Relaxed crystal structures

Ti4MoCo3 (P4/mmm), relaxed in r2SCAN:
{"group": "P4/mmm", "cell": {"a": 4.278, "c": 6.042}, "sites": [["Mo", "1a", 0, 0, 0], ["Co", "1c", 0.5, 0.5, 0], ["Co", "1b", 0, 0, 0.5], ["Co", "1d", 0.5, 0.5, 0.5], ["Ti", "4i", 0, 0.5, 0.2524]]}
